Relaxed structures from a DFT study of Fe on Ga's site at the As core of the 30° Shockley partial in GaAs (F-43m)

They can include metastable forms and reference structures, such as a clean host or a free molecule. Learned potentials proposed many of the starting structures, and made any amorphous part.

The defect in the dipole's cell (As288FeGa287, charge -2, net moment 3 μB), relaxed in r2SCAN:
576
Lattice="21.4436 -19.6645 0.9696 20.3312 19.6645 -0.8532 0 0 16.0337" pbc="T T T"
As 12.494 9.407 -0.367
Ga 28.723 10.236 -0.282
As 17.186 6.122 -0.193
As 24.148 6.122 -0.154
Ga 19.502 6.933 -0.156
Ga 26.454 6.94 -0.205
As 19.485 9.39 -0.166
As 26.427 9.391 -0.207
Ga 14.827 10.214 -0.239
Ga 21.801 10.206 -0.157
As 14.855 12.677 -0.208
Ga 24.209 3.67 -0.101
As 21.807 12.661 -0.12
Ga 17.187 13.488 -0.132
Ga 24.118 13.481 -0.145
As 24.145 15.933 -0.067
Ga 22.015 0.396 0.041
As 17.253 15.944 -0.045
Ga 19.585 16.777 -0.016
As 12.893 -0.46 0.075
Ga 15.133 0.372 0.055
Ga 26.858 -2.857 0.234
Ga 12.987 -2.872 0.309
As 31.642 -3.583 0.393
Ga 10.73 -6.263 0.476
Ga 31.623 -6.066 0.491
As 10.751 -3.864 0.493
As 8.396 -6.999 0.602
Ga 6.113 -2.891 0.732
Ga 33.999 -2.806 0.86
As 6.148 -0.427 0.901
Ga 3.917 0.433 0.977
As 41.223 -0.424 1.103
Ga 38.936 0.412 1.162
As 4.227 2.88 1.205
As 34.162 -0.363 1.28
Ga 6.601 3.67 1.259
As 6.644 6.135 1.368
Ga 34.488 3.751 1.506
As 34.527 6.192 1.537
Ga 8.992 6.922 1.541
Ga 11.329 10.253 1.61
As 11.415 2.778 1.655
As 32.189 2.998 1.675
As 13.681 6.116 1.707
Ga 29.907 7.001 1.673
As 29.891 9.438 1.697
As 9.546 -0.616 1.803
Ga 13.721 3.648 1.767
Ga 27.675 3.681 1.849
As 27.62 6.136 1.79
Ga 16.004 6.935 1.795
As 15.997 9.396 1.779
As 22.959 9.387 1.843
Ga 18.321 10.209 1.835
Ga 25.269 10.204 1.807
As 25.265 12.653 1.84
As 18.42 2.851 1.896
As 25.378 2.856 1.907
Ga 20.729 3.665 1.913
As 20.674 6.119 1.857
Ga 22.985 6.934 1.851
As 18.339 12.667 1.874
Ga 20.659 13.486 1.895
As 23.217 -0.421 2.043
As 30.041 -0.405 1.952
Ga 25.515 0.403 2.005
As 20.711 15.942 1.981
Ga 23.03 16.775 1.963
As 16.271 -0.42 2.104
Ga 11.755 0.343 2.051
Ga 18.561 0.4 2.066
As 18.731 -16.789 2.209
Ga 21.046 -15.96 2.176
As 21.041 -3.686 2.187
Ga 16.399 -2.868 2.219
Ga 23.351 -2.872 2.189
As 21.11 -13.504 2.251
Ga 16.5 -12.667 2.312
Ga 23.434 -12.688 2.26
As 16.503 -10.219 2.334
As 23.453 -10.23 2.288
Ga 18.812 -9.404 2.29
Ga 25.779 -9.418 2.33
As 18.789 -6.953 2.272
As 25.769 -6.959 2.304
Ga 21.1 -6.138 2.255
As 14.115 -3.716 2.312
As 28.051 -3.677 2.281
Ga 30.371 -2.819 2.318
Ga 14.158 -6.156 2.358
Ga 28.094 -6.134 2.374
Ga 9.556 -2.968 2.434
Ga 32.169 0.657 2.376
As 30.45 -10.26 2.478
Ga 11.876 -9.43 2.469
As 11.861 -6.993 2.496
As 32.793 -6.932 2.532
Ga 7.238 -6.192 2.623
As 7.256 -3.756 2.685
Ga 35.135 -6.149 2.754
As 35.19 -3.691 2.843
Ga 7.53 0.389 2.803
Ga 37.547 -2.889 2.938
As 2.828 -0.424 2.984
Ga 0.549 0.418 3.042
As 37.789 -0.435 3.149
Ga 35.507 0.368 3.245
As 7.793 2.822 3.268
As 35.616 2.857 3.46
Ga 10.176 3.569 3.579
As 10.163 6.064 3.582
Ga 33.379 6.994 3.562
As 12.493 9.402 3.642
Ga 31.082 3.85 3.69
As 31.05 6.264 3.681
Ga 12.49 6.921 3.685
Ga 28.737 10.229 3.723
As 14.917 2.842 3.826
As 28.839 2.863 3.84
As 17.183 6.118 3.817
Ga 26.461 6.95 3.8
As 19.487 9.39 3.842
As 26.432 9.4 3.8
Ga 14.823 10.216 3.771
As 14.846 12.682 3.803
As 21.912 2.852 3.927
Ga 17.238 3.659 3.883
Ga 24.212 3.67 3.905
As 24.156 6.124 3.852
Ga 19.502 6.933 3.853
Ga 21.804 10.208 3.851
As 21.817 12.666 3.887
Ga 17.178 13.487 3.881
Ga 24.132 13.489 3.862
As 24.181 15.946 3.938
Ga 22.057 0.4 4.039
Ga 28.911 0.383 3.977
As 17.234 15.944 3.976
Ga 19.564 16.774 3.998
As 19.768 -0.42 4.058
As 26.626 -0.42 4.053
Ga 15.048 0.393 4.079
As 22.186 -16.784 4.175
Ga 17.579 -15.964 4.231
Ga 24.521 -15.958 4.183
As 17.579 -3.693 4.216
As 24.531 -3.693 4.216
Ga 19.876 -2.871 4.183
Ga 26.846 -2.865 4.25
As 12.731 -0.445 4.189
As 17.641 -13.505 4.298
As 24.589 -13.5 4.268
Ga 19.953 -12.685 4.264
Ga 26.926 -12.692 4.329
As 19.968 -10.228 4.291
As 26.953 -10.227 4.349
Ga 22.285 -9.412 4.288
As 15.331 -6.971 4.343
As 22.267 -6.958 4.269
Ga 17.632 -6.142 4.28
Ga 24.587 -6.146 4.292
Ga 12.943 -2.887 4.304
As 13.05 -10.238 4.439
Ga 15.352 -9.413 4.354
As 29.298 -6.932 4.405
As 31.658 -3.581 4.397
Ga 29.288 -9.408 4.454
Ga 10.679 -6.138 4.495
Ga 31.629 -6.065 4.497
As 10.64 -3.672 4.512
As 8.388 -6.993 4.611
Ga 6.173 -2.9 4.732
As 6.393 -0.436 4.849
Ga 34.039 -2.843 4.853
Ga 32.254 0.652 4.859
Ga 4.082 0.413 4.954
As 41.151 -0.425 5.135
Ga 38.865 0.415 5.206
As 4.25 2.873 5.206
As 34.377 -0.429 5.275
Ga 6.607 3.672 5.264
As 6.649 6.137 5.367
Ga 34.51 3.755 5.485
As 34.536 6.194 5.545
Ga 8.994 6.923 5.548
As 32.227 2.977 5.638
Ga 11.328 10.254 5.618
As 11.38 2.779 5.699
As 13.673 6.106 5.724
Ga 29.902 7.009 5.712
As 29.891 9.443 5.718
Ga 13.718 3.635 5.8
Ga 27.667 3.686 5.827
As 27.616 6.14 5.799
Ga 16.002 6.928 5.806
As 15.995 9.391 5.785
Ga 18.321 10.204 5.843
Ga 25.269 10.2 5.816
As 30.241 -0.348 5.946
As 18.434 2.853 5.907
As 25.372 2.856 5.916
Ga 20.741 3.667 5.921
As 20.678 6.121 5.864
Ga 22.989 6.934 5.856
As 22.96 9.387 5.851
As 25.26 12.649 5.854
As 18.342 12.662 5.879
Ga 20.663 13.485 5.899
Ga 18.592 0.402 6.036
Ga 25.481 0.403 6.044
As 20.718 15.942 5.979
Ga 23.036 16.781 5.959
As 16.307 -0.425 6.054
As 23.195 -0.424 6.071
As 18.716 -16.787 6.222
Ga 21.035 -15.957 6.189
As 21.042 -3.689 6.203
Ga 16.412 -2.875 6.209
Ga 23.35 -2.874 6.202
As 21.104 -13.501 6.262
Ga 16.507 -12.668 6.319
Ga 23.427 -12.68 6.271
As 16.507 -10.221 6.349
As 23.453 -10.223 6.297
Ga 18.815 -9.406 6.302
Ga 25.781 -9.409 6.341
As 18.791 -6.955 6.288
As 25.776 -6.949 6.312
Ga 14.167 -6.162 6.349
Ga 21.101 -6.141 6.268
As 14.123 -3.715 6.288
As 28.074 -3.656 6.285
Ga 30.399 -2.781 6.316
Ga 11.631 0.371 6.253
Ga 11.88 -9.441 6.447
As 11.87 -7.005 6.445
Ga 28.104 -6.118 6.38
As 30.451 -10.26 6.484
As 32.789 -6.932 6.542
Ga 7.234 -6.208 6.641
Ga 9.535 -3.007 6.633
As 7.231 -3.771 6.725
Ga 35.129 -6.148 6.774
As 35.174 -3.688 6.878
As 2.865 -0.417 6.93
Ga 37.525 -2.878 6.959
Ga 0.58 0.419 7.001
Ga 7.354 0.427 6.965
As 37.703 -0.418 7.204
As 9.524 -0.616 7.262
Ga 35.409 0.446 7.335
As 7.763 2.851 7.293
As 35.599 2.903 7.482
Ga 10.165 3.591 7.635
As 10.154 6.079 7.595
Ga 33.373 6.996 7.57
As 12.493 9.406 7.649
Ga 31.083 3.732 7.676
As 31.07 6.183 7.68
Ga 12.488 6.927 7.701
Ga 28.726 10.231 7.735
As 14.944 2.846 7.841
As 28.811 2.887 7.839
As 17.192 6.129 7.827
Ga 26.455 6.94 7.812
As 26.428 9.39 7.81
Ga 14.827 10.212 7.779
As 14.854 12.676 7.808
Ga 28.997 0.443 7.911
As 21.911 2.85 7.94
Ga 17.253 3.674 7.891
Ga 24.213 3.67 7.916
As 24.15 6.123 7.863
Ga 19.51 6.938 7.862
As 19.488 9.393 7.851
Ga 21.804 10.208 7.86
As 21.808 12.662 7.897
Ga 17.186 13.487 7.885
Ga 24.12 13.481 7.873
As 24.144 15.934 7.949
As 26.698 -0.408 8.032
As 17.251 15.943 7.972
Ga 19.583 16.777 8.001
As 12.969 -0.457 8.138
As 19.729 -0.417 8.077
Ga 15.214 0.403 8.063
Ga 22.025 0.397 8.058
As 22.193 -16.784 8.175
Ga 17.58 -15.958 8.249
Ga 24.527 -15.959 8.185
As 17.564 -3.688 8.228
As 24.541 -3.685 8.225
Ga 19.865 -2.869 8.192
As 17.641 -13.502 8.312
As 24.591 -13.501 8.269
Ga 19.953 -12.683 8.276
Ga 26.929 -12.698 8.336
As 19.972 -10.227 8.302
Ga 22.288 -9.41 8.3
As 22.274 -6.955 8.279
Ga 17.621 -6.139 8.29
Ga 24.593 -6.14 8.301
Ga 12.997 -2.914 8.307
Ga 26.859 -2.857 8.251
As 26.953 -10.231 8.356
Ga 15.341 -9.411 8.361
As 15.317 -6.964 8.354
As 29.293 -6.931 8.412
As 31.642 -3.582 8.409
As 13.031 -10.222 8.451
Ga 29.286 -9.407 8.459
Ga 10.738 -6.295 8.495
Ga 31.623 -6.064 8.507
As 10.761 -3.889 8.508
As 8.397 -7.003 8.62
Ga 6.112 -2.897 8.751
Ga 33.999 -2.805 8.877
As 6.154 -0.425 8.903
Ga 3.915 0.439 8.995
As 41.218 -0.424 9.122
Ga 38.932 0.412 9.18
As 4.226 2.884 9.223
As 34.161 -0.363 9.297
Ga 6.597 3.677 9.298
As 6.642 6.142 9.385
Ga 34.488 3.751 9.524
As 34.527 6.191 9.556
Ga 8.988 6.937 9.563
Ga 11.329 10.257 9.627
As 11.423 2.799 9.697
As 32.188 2.998 9.693
As 13.686 6.127 9.73
Ga 29.908 7.002 9.691
As 29.893 9.439 9.716
As 9.612 -0.612 9.797
Ga 13.735 3.662 9.81
As 27.621 6.137 9.808
Ga 16.011 6.94 9.817
As 15.999 9.401 9.797
Ga 25.272 10.207 9.824
As 18.43 2.855 9.921
As 25.379 2.857 9.925
Ga 20.738 3.668 9.931
Ga 27.675 3.681 9.866
As 20.678 6.123 9.875
Ga 22.988 6.937 9.868
As 22.962 9.39 9.86
Ga 18.323 10.212 9.853
As 18.34 12.669 9.891
As 25.269 12.657 9.858
Ga 20.661 13.488 9.913
As 30.041 -0.405 9.97
Ga 25.515 0.404 10.024
As 20.712 15.943 9.997
Ga 23.031 16.775 9.982
As 16.283 -0.414 10.124
As 23.217 -0.42 10.063
Ga 11.823 0.378 10.113
Ga 18.571 0.404 10.078
As 18.73 -16.789 10.227
Ga 21.044 -15.959 10.195
As 21.042 -3.686 10.207
Ga 16.404 -2.865 10.229
Ga 23.352 -2.871 10.207
As 21.109 -13.503 10.27
Ga 16.5 -12.667 10.331
Ga 23.432 -12.687 10.28
As 23.453 -10.229 10.306
Ga 18.813 -9.404 10.309
Ga 25.779 -9.417 10.35
As 18.79 -6.953 10.292
As 25.769 -6.958 10.322
Ga 21.101 -6.138 10.274
As 14.117 -3.704 10.329
As 28.051 -3.677 10.299
Ga 30.371 -2.819 10.336
As 16.504 -10.219 10.355
Ga 14.16 -6.149 10.368
Ga 28.094 -6.134 10.392
Ga 32.168 0.657 10.394
As 30.448 -10.249 10.49
Ga 11.879 -9.433 10.487
As 11.867 -6.996 10.519
As 32.793 -6.929 10.547
Ga 9.575 -2.996 10.451
Ga 7.243 -6.191 10.642
As 7.262 -3.751 10.699
Ga 35.135 -6.148 10.771
Ga 7.522 0.412 10.793
As 35.19 -3.689 10.859
Ga 37.547 -2.889 10.955
As 2.83 -0.425 10.999
Ga 0.55 0.419 11.056
As 37.787 -0.435 11.167
Ga 35.506 0.369 11.263
As 7.819 2.834 11.28
As 35.616 2.858 11.478
As 10.163 6.09 11.588
Ga 33.379 6.997 11.581
Ga 10.211 3.604 11.654
Ga 31.082 3.851 11.707
As 31.05 6.265 11.699
Ga 12.492 6.936 11.709
As 12.495 9.413 11.657
Ga 28.739 10.237 11.74
As 17.187 6.124 11.837
Ga 26.462 6.953 11.818
As 26.434 9.403 11.818
Ga 14.826 10.223 11.789
As 14.848 12.687 11.82
As 14.922 2.85 11.853
As 21.912 2.853 11.947
As 28.839 2.864 11.858
Ga 17.234 3.664 11.902
Ga 24.212 3.671 11.923
As 24.157 6.126 11.87
Ga 19.504 6.936 11.871
As 19.489 9.394 11.859
Ga 21.806 10.211 11.868
As 21.819 12.667 11.904
Ga 17.18 13.49 11.898
Ga 24.134 13.49 11.88
Ga 28.91 0.383 11.995
As 17.236 15.946 11.992
As 24.187 15.947 11.953
Ga 19.566 16.775 12.015
As 19.759 -0.417 12.081
As 26.625 -0.42 12.072
Ga 15.019 0.39 12.086
Ga 22.05 0.401 12.057
As 22.186 -16.783 12.191
Ga 17.579 -15.963 12.249
Ga 24.521 -15.958 12.205
As 17.571 -3.687 12.236
As 24.53 -3.692 12.235
Ga 19.869 -2.868 12.2
As 17.641 -13.504 12.317
As 24.59 -13.5 12.286
Ga 19.953 -12.684 12.282
As 19.967 -10.227 12.31
Ga 22.285 -9.412 12.307
As 22.266 -6.957 12.288
Ga 17.627 -6.135 12.296
Ga 24.586 -6.145 12.311
Ga 26.846 -2.865 12.268
Ga 12.944 -2.813 12.307
As 12.716 -0.382 12.258
Ga 26.929 -12.694 12.353
As 26.955 -10.228 12.367
Ga 15.35 -9.403 12.37
As 15.326 -6.959 12.361
As 29.299 -6.931 12.422
As 31.659 -3.58 12.414
As 13.05 -10.235 12.46
Ga 29.289 -9.407 12.473
Ga 10.683 -6.112 12.51
Ga 31.629 -6.064 12.514
As 10.651 -3.649 12.539
As 8.394 -6.983 12.63
Ga 6.179 -2.896 12.753
Ga 34.039 -2.843 12.87
As 6.409 -0.437 12.851
Ga 32.254 0.653 12.877
Ga 4.097 0.413 12.96
As 41.153 -0.424 13.15
Ga 38.867 0.415 13.222
As 4.255 2.871 13.22
As 34.377 -0.429 13.293
Ga 6.618 3.653 13.29
As 6.657 6.126 13.383
Ga 34.51 3.756 13.503
As 34.535 6.196 13.563
Ga 9 6.924 13.569
Ga 11.329 10.256 13.636
As 11.379 2.719 13.666
As 32.227 2.978 13.655
As 13.68 6.119 13.737
Ga 29.902 7.013 13.729
As 29.89 9.448 13.736
Ga 13.656 3.643 13.798
Ga 27.666 3.687 13.844
As 27.616 6.142 13.816
Ga 16.001 6.938 13.823
As 16 9.4 13.802
Ga 25.268 10.202 13.833
As 18.426 2.853 13.926
As 25.371 2.857 13.934
Ga 20.733 3.665 13.939
As 20.676 6.12 13.881
Ga 22.986 6.934 13.873
As 22.959 9.386 13.868
Ga 18.323 10.21 13.86
As 25.261 12.648 13.872
As 18.345 12.667 13.895
Ga 20.665 13.488 13.916
As 30.241 -0.349 13.964
As 20.722 15.944 13.995
Ga 23.042 16.782 13.976
As 16.28 -0.416 14.076
As 23.189 -0.423 14.089
Ga 18.565 0.4 14.056
Ga 25.477 0.403 14.062
As 18.717 -16.786 14.239
Ga 21.036 -15.958 14.206
As 21.036 -3.686 14.22
Ga 16.388 -2.863 14.225
Ga 23.345 -2.873 14.219
As 21.105 -13.501 14.279
Ga 16.505 -12.663 14.336
Ga 23.429 -12.681 14.289
As 23.454 -10.223 14.314
Ga 18.813 -9.401 14.319
As 18.786 -6.951 14.305
As 25.777 -6.949 14.33
Ga 21.096 -6.138 14.285
As 14.1 -3.692 14.303
As 28.074 -3.657 14.303
Ga 30.4 -2.782 14.334
Fe 11.556 0.352 14.256
As 16.504 -10.215 14.366
Ga 25.782 -9.41 14.359
Ga 14.156 -6.133 14.362
Ga 28.105 -6.12 14.398
As 30.452 -10.258 14.501
Ga 11.877 -9.426 14.464
As 11.864 -6.99 14.462
As 32.79 -6.93 14.559
Ga 7.232 -6.197 14.658
As 7.238 -3.766 14.744
Ga 9.527 -2.932 14.656
Ga 35.13 -6.146 14.791
As 35.175 -3.686 14.895
As 2.874 -0.417 14.939
Ga 37.527 -2.877 14.976
Ga 0.588 0.418 15.014
Ga 7.388 0.375 14.995
As 9.586 -0.552 15.159
As 37.705 -0.417 15.221
As 7.77 2.822 15.308
Ga 35.411 0.446 15.352
As 35.6 2.903 15.498
Ga 10.181 3.567 15.577
As 10.157 6.067 15.611
Ga 33.372 7.001 15.586
Ga 31.083 3.733 15.692
As 31.069 6.184 15.696
Ga 12.484 6.928 15.708
As 14.916 2.829 15.834
Ga 28.996 0.443 15.928
As 28.811 2.888 15.855
Ga 17.219 3.662 15.902
As 26.698 -0.408 16.047
As 21.906 2.849 15.957
As 19.717 -0.417 16.094
As 22.196 -16.785 16.191
Ga 24.531 -15.962 16.201
As 17.553 -3.683 16.242
As 24.54 -3.685 16.24
Ga 19.854 -2.867 16.209
Ga 17.58 -15.958 16.265
As 17.64 -13.501 16.327
As 24.595 -13.504 16.285
Ga 19.953 -12.682 16.292
Ga 26.935 -12.704 16.349
As 19.971 -10.226 16.318
Ga 22.288 -9.41 16.315
As 22.272 -6.955 16.294
Ga 17.614 -6.133 16.307
Ga 24.592 -6.14 16.317
As 26.956 -10.235 16.372
Ga 15.337 -9.402 16.377
As 15.309 -6.954 16.367
As 29.295 -6.935 16.432
As 13.028 -10.217 16.466
Ga 29.288 -9.411 16.479
